Relaxed surfaces of AgZn2InTe4 (I-42m)

Miller indices refer to the conventional cell with roughly a = 6.4 Å, c = 12.7 Å. A slab's termination, or an adsorbate's site, needn't be the most stable one. Unless it was free, the lattice is the bulk crystal's, which may come from another functional.

A (001) slab with H added as an adsorbate (Ag2HIn2Te8Zn4, net moment 0.6 μB), relaxed in r2SCAN+rVV10 with the first 11 atoms held:
17
Lattice="6.2602 0 0 0 6.2602 0 0 0 26.9263" pbc="T T F"
Te 4.47 1.452 7.331
Te 1.79 4.808 7.331
Zn 0 3.13 7.393
Ag 0 0 8.915
In 3.13 3.13 9.158
Te 1.487 1.522 10.746
Te 4.773 4.738 10.746
Zn 3.13 0 12.179
Zn 0 3.13 12.247
Te 4.617 1.608 13.681
Te 1.643 4.652 13.681
In 6.254 6.249 15.32
Ag 3.09 3.067 15.567
H 2.055 4.027 16.741
Zn 3.008 5.389 17.042
Te 5.286 4.325 17.059
Te 1.661 1.24 17.168
